Relaxed point defects in TeSe4 (Cc)

Each is one defect in a periodic cell, named by the atoms that it adds and removes. Nearby atoms may have rearranged, and its site needn't be the most stable one. Unless it was free, the lattice is the bulk crystal's, which may come from another functional.

One Se vacancy (Se39Te10), loosely relaxed in r2SCAN+rVV10:
49
Lattice="4.6211 0 -9.0639 10.2545 0 8.767 7.4378 -12.0539 -0.1485" pbc="T T T"
Se 6.181 -0.714 -7.754
Se 12.01 -9.405 -7.026
Se 9.124 -6.403 -6.553
Te 9.779 -8.462 -4.801
Te 9.728 -3.485 -4.701
Se 14.701 -9.803 -4.292
Se 7.343 -7.699 -4.215
Se 7.331 -2.693 -4.174
Se 11.192 -1.742 -3.304
Se 11.188 -6.86 -3.206
Se 10.154 -10.64 -2.882
Se 9.654 -5.29 -2.504
Se 9.61 -0.281 -2.492
Se 14.185 -10.625 -2.193
Se 14.201 -5.665 -2.121
Se 6.852 -8.301 -2.046
Se 6.929 -3.418 -2.005
Te 14.686 -8.583 -0.318
Te 7.442 -11.069 -0.215
Te 7.385 -6.239 -0.178
Te 14.854 -3.738 -0.138
Te 7.44 -1.364 -0.111
Se 19.955 -11.924 0.042
Se 12.334 -9.473 0.245
Se 12.414 -4.453 0.321
Se 5.01 -7.105 0.356
Se 5.05 -2.215 0.368
Se 16.335 -10.254 0.992
Se 16.317 -5.582 1.13
Se 8.95 -7.948 1.202
Se 8.926 -3.115 1.277
Se 14.831 -11.713 1.946
Se 19.171 -11.003 2.034
Se 14.676 -6.958 1.984
Se 7.345 -4.573 2.086
Se 14.886 -2.061 2.061
Se 11.885 -8.587 2.344
Se 11.945 -3.582 2.421
Se 4.533 -1.454 2.492
Te 12.494 -10.579 4.254
Te 12.457 -5.642 4.281
Te 12.507 -0.549 4.48
Se 9.886 -0.475 4.633
Se 10.109 -4.749 4.878
Se 13.987 -8.82 5.597
Se 14.079 -3.932 5.57
Se 12.41 -7.385 6.474
Se 12.6 -2.46 6.534
Se 9.624 -1.072 6.859

One Se vacancy (Se39Te10, charge +2), loosely relaxed in r2SCAN+rVV10:
49
Lattice="4.6211 0 -9.0639 10.2545 0 8.767 7.4378 -12.0539 -0.1485" pbc="T T T"
Se 9.557 -7.653 -8.804
Se 5.517 -2.074 -7.039
Se 12.329 -9.164 -6.819
Se 8.825 -6.763 -6.789
Te 9.182 -3.34 -5.034
Te 9.757 -8.373 -4.841
Se 14.755 -10.253 -4.498
Se 7.208 -7.991 -4.288
Se 11.304 -1.944 -4.105
Se 7.318 -1.986 -3.894
Te 2.22 -0.501 -3.588
Se 10.931 -6.504 -3.437
Se 9.187 -5.059 -2.889
Se 16.014 -7.32 -2.751
Se 10.315 -0.366 -2.797
Se 10.151 -10.551 -2.483
Se 13.79 -5.218 -2.5
Se 14.192 -11.019 -2.404
Se 6.955 -8.574 -2.078
Se 6.834 -3.284 -2.03
Se 2.633 -2.641 -1.877
Se 13.885 -1.065 -1.624
Te 14.664 -8.877 -0.531
Te 15.021 -3.712 -0.394
Te 7.121 -6.383 -0.318
Se 12.294 -9.661 0.099
Te 7.864 -1.588 0.102
Te 7.187 -10.966 0.155
Se 5.311 -1.84 0.204
Se 12.519 -3.981 0.392
Se 17.035 -10.626 0.845
Se 9.041 -7.768 1.011
Se 16.196 -5.661 0.966
Se 2.055 -0.315 1.056
Se 14.441 -7.079 1.522
Se 8.681 -3.663 1.553
Se 13.278 -0.328 1.672
Se 15.372 -11.855 1.957
Se 6.739 -4.824 2.021
Se 11.777 -8.599 2.075
Se 18.977 -10.85 2.177
Se 4.495 -0.918 2.212
Se 12.567 -3.34 2.599
Te 12.729 -10.434 4.348
Te 12.315 -5.546 4.254
Se 10.153 -4.239 4.711
Se 9.849 -0.517 5.27
Se 14.144 -4.172 5.77
Se 13.294 -8.673 6.235

One Se vacancy (Se39Te10), relaxed in HSE06:
49
Lattice="4.6211 0 -9.0639 10.2545 0 8.767 7.4378 -12.0539 -0.1485" pbc="T T T"
Se 6.159 -0.717 -7.797
Se 11.985 -9.425 -7.06
Se 9.155 -6.424 -6.547
Te 9.757 -8.44 -4.796
Te 9.734 -3.47 -4.672
Se 14.73 -9.805 -4.277
Se 7.361 -7.688 -4.193
Se 7.365 -2.696 -4.147
Se 11.155 -6.842 -3.252
Se 11.165 -1.735 -3.305
Se 10.135 -10.622 -2.932
Se 9.628 -5.277 -2.541
Se 9.592 -0.258 -2.517
Se 14.205 -10.619 -2.182
Se 14.219 -5.649 -2.113
Se 6.865 -8.301 -2.033
Se 6.936 -3.417 -1.991
Te 14.693 -8.607 -0.294
Te 7.435 -11.083 -0.19
Te 7.397 -6.265 -0.16
Te 14.859 -3.747 -0.128
Te 7.436 -1.386 -0.09
Se 19.977 -11.937 0.066
Se 12.366 -9.482 0.264
Se 12.452 -4.445 0.344
Se 5.055 -7.13 0.371
Se 5.077 -2.219 0.392
Se 16.301 -10.268 0.972
Se 16.265 -5.582 1.108
Se 8.916 -7.959 1.182
Se 8.884 -3.127 1.255
Se 14.819 -11.75 1.909
Se 14.632 -6.98 1.93
Se 7.322 -4.607 2.039
Se 14.891 -2.081 2.018
Se 19.212 -11.017 2.055
Se 11.901 -8.605 2.355
Se 11.972 -3.587 2.437
Se 4.554 -1.469 2.513
Te 12.488 -10.568 4.278
Te 12.463 -5.612 4.314
Te 12.51 -0.534 4.502
Se 9.945 -0.437 4.669
Se 10.144 -4.731 4.9
Se 13.931 -8.812 5.592
Se 14.056 -3.918 5.566
Se 12.368 -7.355 6.443
Se 12.612 -2.407 6.509
Se 9.644 -1.054 6.878

One Se vacancy (Se39Te10, charge -1, atomic moments summing to 0.7 μB), loosely relaxed in HSE06:
49
Lattice="4.6211 0 -9.0639 10.2545 0 8.767 7.4378 -12.0539 -0.1485" pbc="T T T"
Se 6.207 -0.642 -7.866
Se 11.772 -9.433 -7.091
Se 9.107 -6.301 -6.444
Te 9.744 -3.519 -4.674
Te 9.734 -8.604 -4.375
Se 14.664 -9.887 -4.304
Se 7.383 -7.609 -4.086
Se 7.39 -2.684 -4.147
Se 11.178 -1.74 -3.333
Se 11.211 -6.757 -3.183
Se 9.923 -10.362 -2.615
Se 9.665 -5.21 -2.489
Se 9.606 -0.264 -2.547
Se 14.234 -5.608 -2.253
Se 14.15 -10.671 -2.198
Se 6.624 -8.216 -1.992
Se 6.974 -3.394 -1.979
Te 14.672 -8.628 -0.322
Te 7.391 -11.046 -0.198
Te 14.906 -3.76 -0.211
Te 7.277 -6.265 -0.123
Te 7.52 -1.405 -0.053
Se 19.977 -12.036 0.023
Se 12.33 -9.475 0.244
Se 12.511 -4.444 0.279
Se 4.891 -6.938 0.435
Se 5.133 -2.186 0.371
Se 16.333 -10.252 0.922
Se 16.285 -5.611 1.08
Se 8.762 -7.982 1.214
Se 8.884 -3.174 1.327
Se 14.881 -11.727 1.918
Se 14.622 -6.992 1.869
Se 14.976 -2.075 1.933
Se 19.255 -11.178 2.06
Se 7.258 -4.605 2.095
Se 11.854 -8.604 2.334
Se 12.196 -3.503 2.398
Se 4.591 -1.476 2.499
Te 12.446 -10.59 4.247
Te 12.521 -5.581 4.259
Te 12.527 -0.83 4.338
Se 10.012 -0.503 4.638
Se 10.243 -4.609 4.819
Se 13.861 -8.823 5.577
Se 14.124 -3.977 5.609
Se 12.249 -7.357 6.34
Se 12.64 -2.474 6.52
Se 9.715 -1.07 6.858

One Se vacancy (Se39Te10, charge +2), loosely relaxed in HSE06:
49
Lattice="4.6211 0 -9.0639 10.2545 0 8.767 7.4378 -12.0539 -0.1485" pbc="T T T"
Se 9.623 -7.696 -8.809
Se 5.449 -2.163 -6.998
Se 12.298 -9.217 -6.773
Se 8.87 -6.739 -6.83
Te 9.331 -3.3 -4.916
Te 9.685 -8.267 -4.848
Se 14.778 -10.237 -4.518
Se 7.214 -7.849 -4.234
Se 7.349 -2.049 -3.938
Se 11.317 -1.887 -3.888
Te 2.182 -0.47 -3.589
Se 10.948 -6.453 -3.487
Se 15.98 -7.329 -2.754
Se 9.25 -5.018 -2.827
Se 10.244 -0.232 -2.751
Se 10.127 -10.533 -2.466
Se 14.335 -10.943 -2.383
Se 13.804 -5.318 -2.423
Se 7.022 -8.556 -2.055
Se 6.769 -3.28 -2.068
Se 2.575 -2.492 -1.89
Se 13.903 -1.005 -1.633
Te 14.796 -8.838 -0.547
Te 7.16 -6.432 -0.277
Te 15.018 -3.727 -0.332
Se 12.469 -9.676 -0.025
Te 7.814 -1.653 0.045
Te 7.233 -11.017 0.199
Se 5.297 -1.869 0.275
Se 12.541 -4.04 0.394
Se 17.038 -10.765 0.806
Se 9.003 -7.854 1.023
Se 16.187 -5.646 0.966
Se 1.926 -0.361 1.131
Se 8.7 -3.724 1.354
Se 14.413 -7.068 1.462
Se 13.163 -0.349 1.606
Se 15.418 -11.987 1.933
Se 11.852 -8.659 1.929
Se 6.779 -4.86 1.946
Se 18.959 -10.864 2.134
Se 4.567 -1.012 2.308
Se 12.449 -3.336 2.574
Te 12.704 -10.43 4.32
Te 12.261 -5.428 4.284
Se 10.069 -4.247 4.8
Se 9.858 -0.463 5.27
Se 14.045 -4.043 5.735
Se 13.249 -8.677 6.168

One Se vacancy (Se39Te10, charge -2), loosely relaxed in HSE06:
49
Lattice="4.6211 0 -9.0639 10.2545 0 8.767 7.4378 -12.0539 -0.1485" pbc="T T T"
Se 5.942 -0.338 -8.063
Se 10.834 -9.543 -7.204
Se 4.726 -1.943 -6.926
Se 9.456 -6.299 -6.338
Te 9.818 -3.602 -4.94
Se 14.596 -9.119 -4.279
Se 7.324 -3.449 -4.173
Se 7.776 -7.617 -3.977
Te 9.988 -9.006 -3.59
Se 11.656 -6.969 -3.418
Se 10.584 -1.571 -3.361
Se 8.776 -0.149 -3.12
Se 3.961 -3.823 -2.866
Se 10.446 -5.147 -2.732
Se 13.885 -10.157 -2.337
Se 14.601 -5.734 -2.229
Se 6.623 -7.976 -2.036
Se 7.582 -3.714 -1.888
Se 9.6 -9.593 -1.285
Te 15.001 -3.74 -0.278
Te 14.954 -8.484 -0.235
Te 7.417 -1.442 -0.18
Te 7.574 -6.382 0.018
Se 12.387 -8.726 0.12
Se 12.131 -0.417 0.163
Se 5.277 -2.724 0.251
Se 5.045 -6.377 0.441
Se 12.806 -4.811 0.415
Se 16.739 -5.324 0.965
Se 15.929 -10.464 1.146
Se 9.132 -2.914 1.183
Se 14.11 -11.831 1.68
Se 8.159 -8.293 1.675
Se 15.415 -6.924 1.925
Se 18.853 -11.544 2.027
Se 4.276 -1.771 2.1
Se 11.827 -7.973 2.231
Se 7.861 -4.536 2.165
Se 12.433 -3.623 2.429
Te 12.038 -10.338 3.901
Te 13.014 -5.559 4.35
Te 12.302 -0.951 4.342
Se 9.745 -0.79 4.66
Se 10.609 -4.869 4.79
Se 14.018 -9.128 5.173
Se 12.876 -7.507 6.323
Se 12.511 -2.468 6.645
Se 9.415 -1.314 6.882
Te 17.027 -11.121 8.458

Sb in place of one Te atom (SbSe40Te9, charge -1), relaxed in r2SCAN+rVV10:
50
Lattice="4.6217 0 -9.0638 10.2536 0 8.7664 7.4376 -12.0544 -0.1487" pbc="T T T"
Se 6.05 -0.752 -7.693
Se 12.013 -9.345 -6.868
Se 9.117 -6.192 -6.659
Te 9.678 -8.233 -4.742
Te 9.765 -3.444 -4.648
Se 14.769 -9.839 -4.332
Se 7.315 -7.363 -4.174
Se 7.355 -2.59 -4.197
Se 11.215 -11.364 -3.376
Se 11.269 -6.53 -3.399
Se 11.311 -1.703 -3.279
Se 9.62 -9.921 -2.531
Se 9.702 -5.144 -2.429
Se 9.703 -0.281 -2.439
Se 14.269 -10.618 -2.202
Se 14.267 -5.791 -2.183
Se 6.828 -3.37 -2.077
Se 6.897 -8.242 -2.049
Te 14.821 -8.615 -0.279
Te 14.773 -3.754 -0.234
Te 7.409 -1.378 -0.156
Sb 7.399 -11.02 -0.089
Te 7.422 -6.24 -0.142
Se 19.852 -11.856 0.04
Se 12.429 -9.473 0.204
Se 12.411 -4.711 0.204
Se 5.022 -7.067 0.319
Se 5.021 -2.207 0.379
Se 16.376 -5.514 1.032
Se 16.394 -10.339 1.062
Se 8.95 -3.126 1.181
Se 8.956 -7.937 1.251
Se 14.824 -11.777 1.954
Se 14.831 -6.944 1.96
Se 14.708 -2.183 2
Se 7.375 -4.544 2.085
Se 19.32 -11.094 2.188
Se 11.94 -8.67 2.323
Se 11.874 -3.894 2.309
Se 4.628 -1.442 2.53
Te 12.504 -5.836 4.244
Te 12.452 -1.018 4.218
Te 12.559 -10.647 4.254
Se 10.108 -5.015 4.743
Se 10.076 -0.184 4.74
Se 14.069 -8.884 5.588
Se 14.028 -4.075 5.571
Se 12.453 -7.502 6.495
Se 12.428 -2.697 6.498
Se 9.591 -0.975 6.881

Sb in place of one Te atom (SbSe40Te9, charge +1), loosely relaxed in r2SCAN+rVV10:
50
Lattice="4.6217 0 -9.0638 10.2536 0 8.7664 7.4376 -12.0544 -0.1487" pbc="T T T"
Se 9.633 -7.158 -8.521
Se 6.151 -0.89 -7.658
Se 12.417 -9.33 -7.241
Se 8.961 -6.323 -6.474
Te 9.482 -8.181 -4.561
Te 9.778 -3.364 -4.594
Se 14.712 -9.64 -4.333
Se 7.365 -2.526 -4.244
Se 7.057 -7.472 -4.076
Se 11.215 -1.589 -3.228
Se 11.075 -6.612 -3.127
Se 10.973 -11.343 -2.897
Se 9.548 -0.167 -2.513
Se 14.196 -5.902 -2.26
Se 9.543 -5.069 -2.348
Se 14.315 -10.535 -2.225
Se 9.215 -10.005 -2.233
Se 6.814 -3.267 -2.122
Se 6.653 -8.255 -1.92
Te 14.927 -8.637 -0.265
Te 14.785 -3.9 -0.348
Sb 7.556 -11.232 -0.167
Te 7.287 -6.1 -0.161
Te 7.363 -1.297 -0.162
Se 19.928 -11.726 0.058
Se 12.512 -9.449 0.139
Se 12.424 -4.759 0.201
Se 5.039 -2.266 0.376
Se 9.122 -7.718 0.95
Se 16.435 -5.585 0.94
Se 16.411 -10.392 1.108
Se 8.999 -3.025 1.113
Se 14.683 -2.267 1.864
Se 14.778 -11.764 1.997
Se 14.905 -6.942 1.988
Se 7.504 -4.466 2.073
Se 19.623 -10.994 2.241
Se 11.921 -8.566 2.198
Se 11.897 -3.853 2.278
Se 4.652 -1.462 2.514
Te 12.41 -10.588 4.138
Te 12.49 -5.865 4.191
Te 12.613 -0.994 4.332
Se 10.118 -4.988 4.741
Se 10.137 -0.358 4.705
Se 14.048 -8.913 5.427
Se 14.158 -4.202 5.431
Se 12.536 -7.505 6.436
Se 12.671 -2.796 6.467
Se 9.714 -1.099 6.858

Sb in place of one Te atom (SbSe40Te9, atomic moments summing to 0.7 μB), relaxed in r2SCAN+rVV10:
50
Lattice="4.6217 0 -9.0638 10.2536 0 8.7664 7.4376 -12.0544 -0.1487" pbc="T T T"
Se 6.009 -0.863 -7.588
Se 12.136 -9.312 -6.958
Se 9.072 -6.263 -6.57
Te 9.671 -8.221 -4.671
Te 9.76 -3.373 -4.648
Se 14.752 -9.758 -4.314
Se 7.37 -2.491 -4.21
Se 7.271 -7.437 -4.146
Se 11.184 -11.367 -3.263
Se 11.188 -6.509 -3.282
Se 11.259 -1.634 -3.265
Se 9.587 -9.95 -2.423
Se 9.602 -5.071 -2.423
Se 9.655 -0.203 -2.434
Se 14.295 -10.582 -2.189
Se 14.265 -5.878 -2.217
Se 6.775 -3.3 -2.121
Se 6.798 -8.229 -2.009
Te 14.742 -3.847 -0.3
Te 14.879 -8.623 -0.244
Te 7.367 -1.347 -0.158
Sb 7.478 -11.135 -0.097
Te 7.352 -6.174 -0.15
Se 19.885 -11.802 0.042
Se 12.471 -9.46 0.185
Se 12.41 -4.826 0.192
Se 4.998 -7.093 0.405
Se 4.996 -2.203 0.38
Se 16.414 -5.513 0.989
Se 16.414 -10.368 1.09
Se 8.948 -3.099 1.135
Se 8.999 -7.846 1.17
Se 14.576 -2.284 1.947
Se 14.812 -11.777 1.972
Se 14.909 -6.929 1.989
Se 7.405 -4.509 2.084
Se 19.44 -11.058 2.208
Se 11.911 -8.635 2.278
Se 11.833 -3.943 2.262
Se 4.639 -1.384 2.519
Te 12.503 -10.618 4.22
Te 12.491 -5.864 4.217
Te 12.493 -1.03 4.229
Se 10.091 -5.04 4.731
Se 10.115 -0.194 4.757
Se 14.097 -8.891 5.507
Se 14.083 -4.126 5.48
Se 12.523 -7.51 6.476
Se 12.536 -2.752 6.478
Se 9.672 -1.008 6.89

One Te vacancy (Se48Te11), relaxed in r2SCAN+rVV10:
59
Lattice="2.816 7.2326 8.9151 -2.816 7.2326 -8.9151 -20.5072 0 -17.5329" pbc="T T T"
Se -20.807 8.895 -21.67
Se -20.433 4.566 -21.011
Se -17.941 7.122 -19.725
Se -20.644 3.558 -18.936
Se -15.32 7.913 -17.371
Te -20.315 5.833 -17.293
Se -18.987 9.5 -16.662
Se -14.117 4.767 -15.654
Se -16.255 8.819 -15.462
Se -16.531 2.824 -15.355
Se -16.1 13.062 -14.938
Te -16.206 6.501 -13.824
Te -15.429 1.435 -13.127
Te -15.309 11.079 -13.039
Se -18.013 8.076 -12.907
Se -10.008 9.199 -12.896
Se -10.492 4.783 -12.79
Se -13.994 7.606 -12.732
Se -14.601 3.587 -11.805
Se -13.741 12.738 -11.682
Se -16.453 4.925 -11.547
Se -14.965 9.014 -11.214
Se -7.532 7.027 -10.854
Se -10.772 8.231 -10.933
Se -10.87 3.812 -10.732
Te -10.783 10.313 -8.995
Te -10.251 5.74 -8.666
Te -9.917 0.863 -8.315
Se -12.886 9.004 -8.327
Se -12.61 4.87 -8.026
Se -5.591 7.366 -7.931
Se -3.246 7.37 -7.866
Se -8.908 9.046 -7.539
Se -8.557 4.128 -7.411
Se -9.317 13.202 -6.857
Se -10.207 7.494 -6.471
Se -9.889 2.67 -6.211
Se -3.905 10.233 -6.208
Se -5.464 3.423 -6.145
Se -6.191 8.394 -5.907
Te -5.088 11.767 -4.389
Te -4.637 1.536 -4.211
Te -5.46 6.356 -4.169
Se -7.687 7.304 -3.421
Se -3.65 8.025 -3.033
Se -3.574 3.464 -2.764
Se -4.971 9.769 -2.391
Se -2.668 13.139 -2.3
Se -5.423 4.64 -1.956
Se -0.766 8.478 -1.908
Se -7.944 6.271 -1.361
Te -0.391 10.919 -0.356
Se -2.397 5.464 0.452
Se -2.53 9.788 0.65
Se 0.273 12.473 1.716
Se 0.264 7.936 1.985
Se -3.052 6.447 2.416
Se 0.708 4.495 2.457
Se 1.983 7.392 6.816

P in place of one Se atom (PSe39Te10, charge -1), relaxed in r2SCAN+rVV10:
50
Lattice="4.6217 0 -9.0638 10.2536 0 8.7664 7.4376 -12.0544 -0.1487" pbc="T T T"
Se 6.175 -0.599 -7.763
Se 11.905 -9.351 -7.092
Se 4.699 -2.033 -6.737
Se 9.437 -6.078 -6.449
Te 9.896 -8.136 -4.58
Te 9.857 -3.176 -4.471
Se 14.611 -9.469 -4.217
Se 7.489 -7.271 -4.185
Se 7.248 -2.803 -4.233
Se 11.088 -1.357 -3.373
Se 11.277 -11.34 -3.337
Se 11.39 -6.416 -3.174
Se 16.222 -11.872 -2.4
Se 9.735 -9.906 -2.411
P 14.345 -10.558 -2.264
Se 9.829 -4.994 -2.266
Se 6.706 -8.157 -2.198
Se 6.774 -3.467 -2.066
Se 14.635 -5.912 -1.97
Te 14.948 -8.863 -0.31
Te 7.342 -11.026 -0.235
Te 7.427 -6.183 -0.217
Te 6.984 -1.379 -0.213
Te 15.096 -3.864 -0.101
Se 19.846 -11.883 0.057
Se 12.481 -9.552 0.146
Se 12.642 -4.622 0.197
Se 5.022 -6.882 0.449
Se 4.859 -2.684 0.448
Se 8.97 -2.848 0.929
Se 8.919 -7.976 1.097
Se 16.14 -10.687 1.272
Se 16.377 -5.617 1.447
Se 14.372 -11.942 2.043
Se 7.695 -4.448 1.965
Se 19.406 -10.957 2.145
Se 11.887 -8.755 2.222
Se 14.694 -6.984 2.212
Se 11.822 -3.835 2.215
Se 4.235 -1.642 2.42
Te 12.471 -5.915 4.058
Te 12.182 -10.785 4.229
Te 12.532 -0.976 4.164
Se 10.154 -0.159 4.764
Se 10.108 -5.118 4.905
Se 14.156 -9.315 5.308
Se 14.035 -4.203 5.387
Se 12.865 -7.683 6.283
Se 12.489 -2.744 6.274
Se 9.695 -1.056 6.858

P in place of one Se atom (PSe39Te10, atomic moments summing to 0.6 μB), loosely relaxed in r2SCAN+rVV10:
50
Lattice="4.6217 0 -9.0638 10.2536 0 8.7664 7.4376 -12.0544 -0.1487" pbc="T T T"
Se 6.115 -0.651 -7.78
Se 11.851 -9.406 -7.044
Se 9.366 -6.087 -6.449
Te 9.829 -8.16 -4.583
Te 9.861 -3.159 -4.54
Se 14.633 -9.353 -4.254
Se 7.254 -2.864 -4.247
Se 7.462 -7.247 -4.124
Se 11.035 -1.296 -3.432
Se 11.227 -11.328 -3.331
Se 11.429 -6.443 -3.272
Se 16.188 -11.844 -2.511
P 14.314 -10.512 -2.374
Se 9.694 -9.89 -2.391
Se 9.922 -4.972 -2.357
Se 6.736 -8.168 -2.131
Se 6.907 -3.532 -2.056
Se 14.56 -5.975 -2.032
Te 14.934 -8.882 -0.372
Te 7.276 -11.046 -0.212
Te 14.939 -3.828 -0.191
Te 7.053 -1.43 -0.213
Te 7.476 -6.214 -0.141
Se 19.786 -11.918 0.076
Se 12.469 -9.413 0.136
Se 12.588 -4.773 0.284
Se 4.905 -2.69 0.409
Se 5.058 -6.89 0.463
Se 8.988 -2.902 0.997
Se 16.11 -10.692 1.234
Se 8.903 -8.047 1.193
Se 16.477 -5.527 1.264
Se 14.326 -11.945 1.974
Se 7.689 -4.478 2.032
Se 14.892 -2.103 1.984
Se 14.938 -6.946 2.115
Se 19.368 -10.983 2.164
Se 12.018 -8.584 2.246
Se 11.889 -3.951 2.328
Se 4.22 -1.626 2.351
Te 12.207 -10.704 4.178
Te 12.662 -5.882 4.229
Te 12.47 -0.965 4.202
Se 10.21 -5.272 4.837
Se 10.103 -0.122 4.764
Se 14.201 -9.281 5.317
Se 14.012 -4.079 5.647
Se 12.942 -7.699 6.406
Se 12.318 -2.682 6.368
Se 9.612 -1.036 6.841

P in place of one Se atom (PSe39Te10, charge +1), relaxed in r2SCAN+rVV10:
50
Lattice="4.6217 0 -9.0638 10.2536 0 8.7664 7.4376 -12.0544 -0.1487" pbc="T T T"
Se 9.722 -7.742 -8.329
Se 5.846 -1.184 -7.251
Se 12.908 -9.482 -7.057
Se 9 -6.517 -6.494
Te 9.408 -3.232 -4.716
Te 10.078 -8.074 -4.355
Se 7.246 -1.908 -4.195
Se 7.516 -8.012 -4.068
Se 14.935 -9.997 -3.883
Se 12.028 -11.036 -3.241
Se 11.327 -2.066 -3.225
Se 10.8 -5.959 -2.951
Se 8.766 -4.877 -2.584
Se 6.334 -3.004 -2.351
Se 14.309 -6.012 -2.287
Se 10.303 -9.805 -2.238
P 13.966 -10.827 -2.004
Se 7.134 -8.747 -1.897
Se 10.116 -0.593 -1.928
Te 14.271 -8.655 -0.324
Te 14.665 -4.002 -0.329
Te 7.384 -1.396 -0.318
Te 8.002 -11.287 -0.051
Te 7.156 -6.419 -0.111
Se 20.316 -11.459 -0.009
Se 16.52 -10.032 0.015
Se 12.359 -5.087 0.016
Se 4.901 -1.696 0.451
Se 12.479 -9.99 0.893
Se 9.238 -7.668 1.011
Se 16.236 -5.674 1.045
Se 8.559 -3.259 1.181
Se 15.791 -11.654 1.482
Se 6.816 -4.629 1.905
Se 14.149 -2.392 1.888
Se 11.616 -4.218 2.038
Se 14.738 -7.087 2.08
Se 19.997 -10.831 2.256
Se 4.995 -0.982 2.671
Se 12.149 -8.862 2.884
Te 11.446 -1.028 3.214
Te 12.432 -5.859 4.191
Se 16.945 -11.955 4.472
Se 9.946 -5.254 4.604
Te 12.763 -10.737 4.923
Se 13.698 -3.738 5.278
Se 12.09 -2.149 5.556
Se 14.208 -8.82 6.104
Se 12.552 -7.288 6.615
Se 9.427 -0.835 6.753

Nb in place of one Te atom (NbSe40Te9, charge +1), loosely relaxed in r2SCAN+rVV10:
50
Lattice="4.6217 0 -9.0638 10.2536 0 8.7664 7.4376 -12.0544 -0.1487" pbc="T T T"
Se 10.872 -9.763 -8.575
Se 9.216 -6.365 -8.465
Se 5.247 -1.481 -7.303
Se 9.564 -6.072 -6.198
Te 9.095 -8.194 -4.598
Se 14.294 -10.048 -4.321
Te 10.182 -3.461 -4.211
Se 7.703 -2.755 -4.068
Se 7.027 -6.771 -4.043
Te 2.975 -0.814 -3.997
Se 10.891 -7.13 -2.944
Se 11.194 -1.422 -2.8
Se 10.589 -10.799 -2.502
Se 14.226 -5.48 -2.425
Se 9.327 -0.127 -2.399
Se 6.022 -7.838 -2.254
Se 13.902 -11.003 -2.241
Se 8.398 -10.18 -2.065
Se 3.031 -2.716 -2.143
Se 9.845 -5.334 -2.002
Se 6.95 -3.409 -1.98
Te 14.474 -8.786 -0.399
Te 15.198 -3.893 -0.432
Te 7.163 -6.244 -0.185
Te 7.669 -1.442 0.003
Se 12.712 -4.14 0.229
Se 12.308 -0.446 0.289
Se 12.226 -9.822 0.361
Se 2.303 -0.408 0.509
Se 5.422 -2.46 0.739
Se 16.413 -10.162 0.782
Se 9.349 -3.201 1.104
Se 7.969 -8.263 1.162
Se 16.135 -5.819 1.165
Se 14.266 -7.095 1.715
Se 15.261 -11.724 2.035
Se 7.999 -4.814 2.033
Se 19.445 -11.204 2.12
Se 11.531 -8.676 2.254
Se 12.6 -3.424 2.422
Se 5.16 -1.577 2.861
Se 10.854 -0.456 3.945
Te 12.127 -10.624 4.19
Te 12.617 -5.695 4.179
Se 10.427 -4.437 4.74
Se 13.749 -8.895 5.479
Se 14.512 -4.323 5.517
Se 12.164 -7.414 6.312
Se 9.715 -1.489 6.84
Nb 17.605 -11.988 8.448

Nb in place of one Te atom (NbSe40Te9, atomic moments summing to 0.6 μB), loosely relaxed in r2SCAN+rVV10:
50
Lattice="4.6217 0 -9.0638 10.2536 0 8.7664 7.4376 -12.0544 -0.1487" pbc="T T T"
Se 11.192 -9.66 -7.257
Se 9.017 -5.837 -6.683
Te 9.162 -8.12 -4.879
Te 10.154 -3.351 -4.515
Se 14.625 -9.676 -4.254
Se 7.211 -6.708 -4.044
Se 7.681 -2.788 -4.025
Se 11.289 -6.872 -3.76
Se 10.726 -11.111 -3.144
Se 4.248 -4.191 -3.052
Se 11.293 -1.404 -3.047
Se 8.929 -9.758 -2.667
Se 14.257 -5.824 -2.524
Se 10.21 -5.288 -2.5
Se 9.475 -0.061 -2.524
Se 14.191 -10.677 -2.195
Se 6.475 -7.899 -2.195
Se 7.275 -3.505 -1.855
Se 2.764 -2.925 -1.794
Te 14.634 -3.788 -0.74
Te 14.927 -8.642 -0.311
Te 7.57 -6.388 0.002
Te 7.752 -1.458 0.114
Se 12.482 -9.306 0.242
Nb 21.243 -11.87 0.296
Se 4.985 -6.613 0.287
Se 12.452 -4.749 0.256
Se 1.372 -0.537 0.428
Se 5.382 -2.353 0.533
Se 11.519 -0.941 0.477
Se 16.446 -5.259 0.651
Se 16.421 -10.241 1.197
Se 8.535 -8.497 1.167
Se 9.238 -3.259 1.444
Se 14.934 -1.948 1.532
Se 15.107 -6.774 1.718
Se 14.895 -11.738 2.066
Se 19.309 -11.701 2.23
Se 7.709 -4.774 2.243
Se 11.852 -8.385 2.269
Se 12.528 -3.818 2.399
Se 4.754 -1.463 2.581
Te 12.356 -10.506 4.146
Te 12.954 -5.838 4.337
Se 10.511 -4.947 4.586
Te 12.386 -1.317 4.793
Se 10.007 -0.935 5.221
Se 14.16 -8.93 5.477
Se 12.678 -7.496 6.512
Se 16.329 -11.366 7.046
